Relaxed surfaces of PrAgSb2 (P4/nmm)

Miller indices refer to the conventional cell with roughly a = 4.4 Å, c = 11.0 Å. A slab's termination, or an adsorbate's site, needn't be the most stable one. Unless it was free, the lattice is the bulk crystal's, which may come from another functional.

A (102) slab (6 Ag, 6 Pr and 12 Sb atoms), relaxed in RPBE:
24
Lattice="4.4417 0 0 0 14.1455 0 0 0 24.2014" pbc="T T F"
Sb 1.11 4.796 7.789
Ag 1.11 11.918 8.008
Pr 1.11 1.54 8.214
Sb 1.11 9.145 8.18
Sb 3.331 13.519 8.746
Sb 3.331 3.741 9.484
Pr 3.331 7.053 9.518
Ag 3.331 10.508 9.466
Ag 1.11 9.251 11.148
Pr 1.11 12.859 11.24
Sb 1.11 2.182 11.364
Sb 1.11 6.366 11.789
Sb 3.331 10.768 12.412
Sb 3.331 0.806 12.838
Pr 3.331 4.275 12.961
Ag 3.331 7.883 13.053
Ag 1.11 6.625 14.736
Pr 1.11 10.08 14.684
Sb 1.11 13.392 14.717
Sb 1.11 3.615 15.455
Pr 3.331 1.447 15.987
Sb 3.331 7.988 16.022
Ag 3.331 5.215 16.193
Sb 3.331 12.337 16.412

A (102) slab with H added as an adsorbate (12 Ag, 1 H, 12 Pr and 24 Sb atoms), relaxed in RPBE with the first 32 atoms held:
49
Lattice="8.8834 0 0 0 14.1455 0 0 0 24.2014" pbc="T T F"
Sb 1.11 4.796 6.539
Sb 5.552 4.796 6.539
Ag 1.11 11.918 6.758
Ag 5.552 11.918 6.758
Sb 1.11 9.145 6.93
Sb 5.552 9.145 6.93
Pr 1.11 1.54 6.964
Pr 5.552 1.54 6.964
Sb 3.331 13.519 7.496
Sb 7.773 13.519 7.496
Sb 3.331 3.741 8.234
Sb 7.773 3.741 8.234
Ag 3.331 10.508 8.216
Ag 7.773 10.508 8.216
Pr 3.331 7.053 8.268
Pr 7.773 7.053 8.268
Ag 1.11 9.251 9.898
Ag 5.552 9.251 9.898
Pr 1.11 12.859 9.99
Pr 5.552 12.859 9.99
Sb 1.11 2.182 10.114
Sb 5.552 2.182 10.114
Sb 1.11 6.366 10.539
Sb 5.552 6.366 10.539
Sb 3.331 10.768 11.162
Sb 7.773 10.768 11.162
Sb 3.331 0.806 11.588
Sb 7.773 0.806 11.588
Pr 3.331 4.275 11.711
Pr 7.773 4.275 11.711
Ag 3.331 7.883 11.803
Ag 7.773 7.883 11.803
Pr 1.11 10.034 13.408
Pr 5.552 10.079 13.42
Sb 1.11 13.33 13.396
Ag 1.11 6.625 13.5
Ag 5.552 6.599 13.493
Sb 5.552 13.407 13.523
Sb 1.11 3.724 14.047
Sb 5.552 3.512 14.228
Sb 3.34 7.968 14.774
Sb 7.764 7.968 14.774
Pr 3.096 1.431 14.87
Pr 8.008 1.431 14.87
Ag 3.385 5.185 14.942
Ag 7.719 5.185 14.942
Sb 3.305 12.289 15.111
Sb 7.799 12.289 15.111
H 1.11 1.212 16.026

A (102) slab with H added as an adsorbate (12 Ag, 1 H, 12 Pr and 24 Sb atoms), relaxed in RPBE with the first 32 atoms held:
49
Lattice="8.8834 0 0 0 14.1455 0 0 0 24.2014" pbc="T T F"
Sb 1.11 4.796 6.539
Sb 5.552 4.796 6.539
Ag 1.11 11.918 6.758
Ag 5.552 11.918 6.758
Sb 1.11 9.145 6.93
Sb 5.552 9.145 6.93
Pr 1.11 1.54 6.964
Pr 5.552 1.54 6.964
Sb 3.331 13.519 7.496
Sb 7.773 13.519 7.496
Sb 3.331 3.741 8.234
Sb 7.773 3.741 8.234
Ag 3.331 10.508 8.216
Ag 7.773 10.508 8.216
Pr 3.331 7.053 8.268
Pr 7.773 7.053 8.268
Ag 1.11 9.251 9.898
Ag 5.552 9.251 9.898
Pr 1.11 12.859 9.99
Pr 5.552 12.859 9.99
Sb 1.11 2.182 10.114
Sb 5.552 2.182 10.114
Sb 1.11 6.366 10.539
Sb 5.552 6.366 10.539
Sb 3.331 10.768 11.162
Sb 7.773 10.768 11.162
Sb 3.331 0.806 11.588
Sb 7.773 0.806 11.588
Pr 3.331 4.275 11.711
Pr 7.773 4.275 11.711
Ag 3.331 7.883 11.803
Ag 7.773 7.883 11.803
Pr 5.584 10.098 13.445
Sb 1.08 13.38 13.431
Sb 5.485 13.451 13.412
Ag 1.109 6.623 13.499
Ag 5.553 6.622 13.486
Pr 1.122 10.077 13.479
Sb 1.087 3.586 14.213
Sb 5.562 3.586 14.203
Pr 3.329 1.451 14.729
Pr 7.765 1.384 14.758
Sb 3.343 7.954 14.784
Sb 7.764 7.955 14.793
Ag 3.33 5.184 14.934
Ag 7.765 5.19 14.954
Sb 3.342 12.354 15.102
Sb 7.866 12.089 15.251
H 0.571 11.233 15.665

A (102) slab with H added as an adsorbate (12 Ag, 1 H, 12 Pr and 24 Sb atoms), relaxed in RPBE with the first 32 atoms held:
49
Lattice="8.8834 0 0 0 14.1455 0 0 0 24.2014" pbc="T T F"
Sb 1.11 4.796 6.539
Sb 5.552 4.796 6.539
Ag 1.11 11.918 6.758
Ag 5.552 11.918 6.758
Sb 1.11 9.145 6.93
Sb 5.552 9.145 6.93
Pr 1.11 1.54 6.964
Pr 5.552 1.54 6.964
Sb 3.331 13.519 7.496
Sb 7.773 13.519 7.496
Sb 3.331 3.741 8.234
Sb 7.773 3.741 8.234
Ag 3.331 10.508 8.216
Ag 7.773 10.508 8.216
Pr 3.331 7.053 8.268
Pr 7.773 7.053 8.268
Ag 1.11 9.251 9.898
Ag 5.552 9.251 9.898
Pr 1.11 12.859 9.99
Pr 5.552 12.859 9.99
Sb 1.11 2.182 10.114
Sb 5.552 2.182 10.114
Sb 1.11 6.366 10.539
Sb 5.552 6.366 10.539
Sb 3.331 10.768 11.162
Sb 7.773 10.768 11.162
Sb 3.331 0.806 11.588
Sb 7.773 0.806 11.588
Pr 3.331 4.275 11.711
Pr 7.773 4.275 11.711
Ag 3.331 7.883 11.803
Ag 7.773 7.883 11.803
Sb 1.11 13.431 13.344
Pr 5.552 10.081 13.431
Ag 1.11 6.626 13.503
Ag 5.552 6.611 13.486
Pr 1.11 10.109 13.5
Sb 5.552 13.388 13.506
Sb 1.11 3.581 14.211
Sb 5.552 3.579 14.207
Pr 3.332 1.409 14.743
Pr 7.772 1.409 14.743
Sb 3.344 7.948 14.789
Sb 7.76 7.948 14.789
Ag 3.334 5.177 14.945
Ag 7.77 5.177 14.945
Sb 3.154 12.229 15.166
Sb 7.95 12.229 15.166
H 1.11 11.469 15.536
